Relaxed crystal structures

SnGeS2 (P21), relaxed in r2SCAN+rVV10:
{"group": "P2_1", "cell": {"a": 5.812, "b": 5.807, "c": 5.831, "beta": 91.46}, "sites": [["Sn", "2a", 0.9979, 0.987, 0.7427], ["Ge", "2a", 0.4909, 0.979, 0.2667], ["S", "2a", 0.566, 0.5757, 0.3339], ["S", "2a", 0.9123, 0.4242, 0.8205]]}

BaSn3S4 (R3), relaxed in r2SCAN+rVV10:
{"group": "R3", "cell": {"a": 8.509, "c": 10.931}, "sites": [["Ba", "3a", 0, 0, 0.93], ["Sn", "9b", 0.166, 0.8305, 0.2639], ["S", "3a", 0, 0, 0.5141], ["S", "9b", 0.3341, 0.2508, 0.0952]]}

BaSn7S8 (R3), relaxed in r2SCAN+rVV10:
{"group": "R3", "cell": {"a": 8.281, "c": 21.843}, "sites": [["Ba", "3a", 0, 0, 0.9875], ["Sn", "3a", 0, 0, 0.5084], ["Sn", "9b", 0.849, 0.168, 0.1647], ["Sn", "9b", 0.825, 0.1581, 0.6707], ["S", "3a", 0, 0, 0.2903], ["S", "3a", 0, 0, 0.7949], ["S", "9b", 0.673, 0.763, 0.0781], ["S", "9b", 0.7002, 0.769, 0.578]]}

Sn4Si2Se3S5 (P1), relaxed in r2SCAN+rVV10:
{"group": "P1", "cell": {"a": 6.498, "b": 6.721, "c": 8.711, "alpha": 89.29, "beta": 110.75, "gamma": 90.74}, "sites": [["Sn", "1a", 0.2365, 0.71, 0.5335], ["Sn", "1a", 0.7598, 0.2073, 0.4701], ["Sn", "1a", 0.272, 0.6646, 0.0675], ["Sn", "1a", 0.7304, 0.1528, 0.934], ["Si", "1a", 0.1844, 0.2757, 0.2912], ["Si", "1a", 0.8084, 0.7709, 0.7275], ["Se", "1a", 0.3778, 0.3006, 0.5672], ["Se", "1a", 0.6196, 0.7983, 0.4486], ["Se", "1a", 0.4204, 0.2723, 0.15], ["S", "1a", 0.5803, 0.7806, 0.8525], ["S", "1a", 0.9765, 0.024, 0.2396], ["S", "1a", 0.0092, 0.5181, 0.7823], ["S", "1a", 0.9999, 0.54, 0.2196], ["S", "1a", 0.008, 0.0289, 0.7977]]}

Sn4Si2TeSe2S5 (P1), relaxed in r2SCAN+rVV10:
{"group": "P1", "cell": {"a": 6.565, "b": 6.743, "c": 8.828, "alpha": 88.96, "beta": 110.17, "gamma": 89.6}, "sites": [["Sn", "1a", 0.225, 0.71, 0.537], ["Sn", "1a", 0.7533, 0.2219, 0.4689], ["Sn", "1a", 0.272, 0.672, 0.0751], ["Sn", "1a", 0.7315, 0.1594, 0.9435], ["Si", "1a", 0.1861, 0.2859, 0.306], ["Si", "1a", 0.8128, 0.7685, 0.7566], ["Se", "1a", 0.3726, 0.3032, 0.5768], ["Te", "1a", 0.626, 0.791, 0.4514], ["Se", "1a", 0.421, 0.2741, 0.1656], ["S", "1a", 0.5762, 0.7939, 0.8692], ["S", "1a", 0.9765, 0.0424, 0.2535], ["S", "1a", 0.0095, 0.5113, 0.813], ["S", "1a", 0.0077, 0.5562, 0.237], ["S", "1a", 0.01, 0.0219, 0.8202]]}

Sn4GeSiSe3S5 (P1), relaxed in r2SCAN+rVV10:
{"group": "P1", "cell": {"a": 6.55, "b": 6.765, "c": 8.648, "alpha": 88.62, "beta": 110.43, "gamma": 91.14}, "sites": [["Sn", "1a", 0.2365, 0.71, 0.5335], ["Sn", "1a", 0.7681, 0.2094, 0.4788], ["Sn", "1a", 0.2821, 0.6613, 0.0696], ["Sn", "1a", 0.7425, 0.1492, 0.9454], ["Si", "1a", 0.1977, 0.2763, 0.3038], ["Ge", "1a", 0.8081, 0.7624, 0.7326], ["Se", "1a", 0.3914, 0.3038, 0.5795], ["Se", "1a", 0.6132, 0.8033, 0.4446], ["Se", "1a", 0.427, 0.2741, 0.1564], ["S", "1a", 0.5801, 0.783, 0.8705], ["S", "1a", 0.9909, 0.0254, 0.2555], ["S", "1a", 0.0195, 0.5044, 0.7922], ["S", "1a", 1.012, 0.538, 0.2312], ["S", "1a", 0.015, 0.0301, 0.8047]]}

Sn4Si2TeSeS6 (P1), relaxed in r2SCAN+rVV10:
{"group": "P1", "cell": {"a": 6.562, "b": 6.734, "c": 8.821, "alpha": 89.15, "beta": 110.23, "gamma": 89.37}, "sites": [["Sn", "1a", 0.225, 0.71, 0.537], ["Sn", "1a", 0.7523, 0.2276, 0.4582], ["Sn", "1a", 0.2748, 0.6825, 0.0723], ["Sn", "1a", 0.73, 0.1702, 0.9403], ["Si", "1a", 0.1867, 0.3023, 0.3093], ["Si", "1a", 0.8147, 0.7745, 0.7583], ["S", "1a", 0.3619, 0.3221, 0.5605], ["Te", "1a", 0.6275, 0.7978, 0.453], ["Se", "1a", 0.4163, 0.2776, 0.1647], ["S", "1a", 0.576, 0.8026, 0.8687], ["S", "1a", 0.9718, 0.0608, 0.2559], ["S", "1a", 0.0109, 0.5159, 0.8138], ["S", "1a", 0.0071, 0.5719, 0.2336], ["S", "1a", 0.0166, 0.0238, 0.8286]]}

Sn8Si4TeSe5S10 (P1), relaxed in r2SCAN:
{"group": "P1", "cell": {"a": 6.675, "b": 13.651, "c": 8.9, "alpha": 88.66, "beta": 110.86, "gamma": 90.07}, "sites": [["Sn", "1a", 0.226, 0.355, 0.535], ["Sn", "1a", 0.2566, 0.8587, 0.5556], ["Sn", "1a", 0.7409, 0.1039, 0.4798], ["Sn", "1a", 0.755, 0.613, 0.4793], ["Sn", "1a", 0.2738, 0.3303, 0.0803], ["Sn", "1a", 0.2756, 0.8357, 0.0842], ["Sn", "1a", 0.7238, 0.0758, 0.9482], ["Sn", "1a", 0.7409, 0.5786, 0.9573], ["Si", "1a", 0.1767, 0.1431, 0.3109], ["Si", "1a", 0.1933, 0.6477, 0.3163], ["Si", "1a", 0.8136, 0.389, 0.7663], ["Si", "1a", 0.8161, 0.889, 0.754], ["Te", "1a", 0.6265, 0.4001, 0.4613], ["Se", "1a", 0.6315, 0.9021, 0.4786], ["Se", "1a", 0.3657, 0.1518, 0.58], ["Se", "1a", 0.3867, 0.6583, 0.5856], ["Se", "1a", 0.4079, 0.133, 0.1738], ["Se", "1a", 0.4214, 0.6406, 0.1755], ["S", "1a", 0.5833, 0.4015, 0.8785], ["S", "1a", 0.5879, 0.892, 0.8713], ["S", "1a", 0.9636, 0.0244, 0.2594], ["S", "1a", 0.9872, 0.5259, 0.2704], ["S", "1a", -0.0007, 0.2598, 0.8182], ["S", "1a", 0.018, 0.765, 0.8101], ["S", "1a", 0.0112, 0.2796, 0.2413], ["S", "1a", 0.0204, 0.7809, 0.2444], ["S", "1a", 0.001, 0.0168, 0.8242], ["S", "1a", 0.0112, 0.5139, 0.8313]]}

Sn8Si4TeSe5S10 (P1), relaxed in r2SCAN+rVV10:
{"group": "P1", "cell": {"a": 6.535, "b": 13.465, "c": 8.761, "alpha": 88.99, "beta": 110.38, "gamma": 90.18}, "sites": [["Sn", "1a", 0.226, 0.355, 0.535], ["Sn", "1a", 0.2558, 0.8586, 0.5559], ["Sn", "1a", 0.7605, 0.1042, 0.4797], ["Sn", "1a", 0.7726, 0.6137, 0.4815], ["Sn", "1a", 0.2808, 0.3326, 0.0781], ["Sn", "1a", 0.283, 0.8383, 0.0849], ["Sn", "1a", 0.7357, 0.0787, 0.9454], ["Sn", "1a", 0.7491, 0.5808, 0.9537], ["Si", "1a", 0.1891, 0.1396, 0.3071], ["Si", "1a", 0.2034, 0.6438, 0.3123], ["Si", "1a", 0.8193, 0.3868, 0.7582], ["Si", "1a", 0.8227, 0.8867, 0.747], ["Te", "1a", 0.6305, 0.3985, 0.4514], ["Se", "1a", 0.6366, 0.8997, 0.4694], ["Se", "1a", 0.3771, 0.1492, 0.5802], ["Se", "1a", 0.3952, 0.6553, 0.586], ["Se", "1a", 0.425, 0.1345, 0.1669], ["Se", "1a", 0.4376, 0.6421, 0.1699], ["S", "1a", 0.5865, 0.3997, 0.8753], ["S", "1a", 0.5927, 0.8913, 0.8695], ["S", "1a", 0.9776, 0.017, 0.2529], ["S", "1a", 0.9981, 0.5188, 0.2626], ["S", "1a", 1.0098, 0.2567, 0.8106], ["S", "1a", 0.0287, 0.7615, 0.8055], ["S", "1a", 0.0102, 0.2746, 0.2375], ["S", "1a", 0.0185, 0.7759, 0.2412], ["S", "1a", 0.0153, 0.0157, 0.8152], ["S", "1a", 0.0222, 0.5135, 0.8212]]}

Sn8Si4TeSe5S10 (P1), relaxed in r2SCAN+rVV10:
{"group": "P1", "cell": {"a": 8.387, "b": 6.832, "c": 13.494, "alpha": 89.72, "beta": 108.57, "gamma": 90.93}, "sites": [["Sn", "1a", 0.055, 0.16, 0.37], ["Sn", "1a", 0.9452, 0.6647, 0.1218], ["Sn", "1a", 0.9425, 0.8607, 0.6186], ["Sn", "1a", 0.0505, 0.3564, 0.8756], ["Sn", "1a", 0.4479, 0.6467, 0.1346], ["Sn", "1a", 0.559, 0.1479, 0.3568], ["Sn", "1a", 0.549, 0.3735, 0.8627], ["Sn", "1a", 0.4436, 0.8718, 0.6341], ["Si", "1a", 0.197, 0.2661, 0.6501], ["Si", "1a", 0.7935, 0.7636, 0.8476], ["Si", "1a", 0.7943, 0.7584, 0.3461], ["Si", "1a", 0.2019, 0.258, 0.1497], ["Te", "1a", 0.3877, 0.2723, 0.5376], ["Se", "1a", 0.626, 0.7483, 0.9526], ["Se", "1a", 0.6268, 0.7781, 0.4513], ["Se", "1a", 0.369, 0.2703, 0.0446], ["Se", "1a", 0.0723, 0.7508, 0.943], ["Se", "1a", 0.9227, 0.2699, 0.0559], ["S", "1a", 0.9399, 0.2361, 0.5581], ["S", "1a", 0.0535, 0.7876, 0.4368], ["S", "1a", 0.2535, 0.0037, 0.2445], ["S", "1a", 0.74, 0.4991, 0.2556], ["S", "1a", 0.7414, 1.0166, 0.7524], ["S", "1a", 0.252, 0.5199, 0.7453], ["S", "1a", 0.2651, 0.5064, 0.2491], ["S", "1a", 0.7258, -0.0048, 0.2394], ["S", "1a", 0.731, 0.5149, 0.7485], ["S", "1a", 0.2681, 1.0182, 0.749]]}

Sn8Si4TeSe5S10 (P1), relaxed in r2SCAN+rVV10:
{"group": "P1", "cell": {"a": 6.554, "b": 6.743, "c": 17.489, "alpha": 90.45, "beta": 109.53, "gamma": 89.35}, "sites": [["Sn", "1a", 0.225, 0.705, 0.262], ["Sn", "1a", 0.7311, 0.2334, 0.2119], ["Sn", "1a", 0.2433, 0.677, 0.0204], ["Sn", "1a", 0.7264, 0.3825, 0.4571], ["Sn", "1a", 0.2272, 0.839, 0.7636], ["Sn", "1a", 0.7262, 0.3257, 0.7156], ["Sn", "1a", 0.2556, 0.8711, 0.5252], ["Sn", "1a", 0.7266, 0.1663, 0.9538], ["Si", "1a", 0.1663, 0.289, 0.1334], ["Si", "1a", 0.7996, 0.789, 0.3631], ["Si", "1a", 0.1597, 0.257, 0.6367], ["Si", "1a", 0.7872, 0.7534, 0.8564], ["Te", "1a", 0.6111, 0.8013, 0.2101], ["Se", "1a", 0.352, 0.3014, 0.2697], ["Se", "1a", 0.4041, 0.2773, 0.0625], ["Se", "1a", 0.346, 0.2426, 0.7727], ["Se", "1a", 0.6015, 0.7309, 0.7191], ["Se", "1a", 0.3977, 0.2741, 0.5664], ["S", "1a", 0.5563, 0.7517, 0.4176], ["S", "1a", 0.9597, 0.0429, 0.1055], ["S", "1a", 0.0044, 0.538, 0.3969], ["S", "1a", -0.0129, 0.5559, 0.102], ["S", "1a", -0.0071, 0.0433, 0.394], ["S", "1a", 0.5584, 0.7986, 0.9178], ["S", "1a", 0.9474, 0.5037, 0.6101], ["S", "1a", -0.0098, 0.0037, 0.8863], ["S", "1a", -0.0135, -0.0101, 0.6042], ["S", "1a", -0.0136, 0.4993, 0.8894]]}
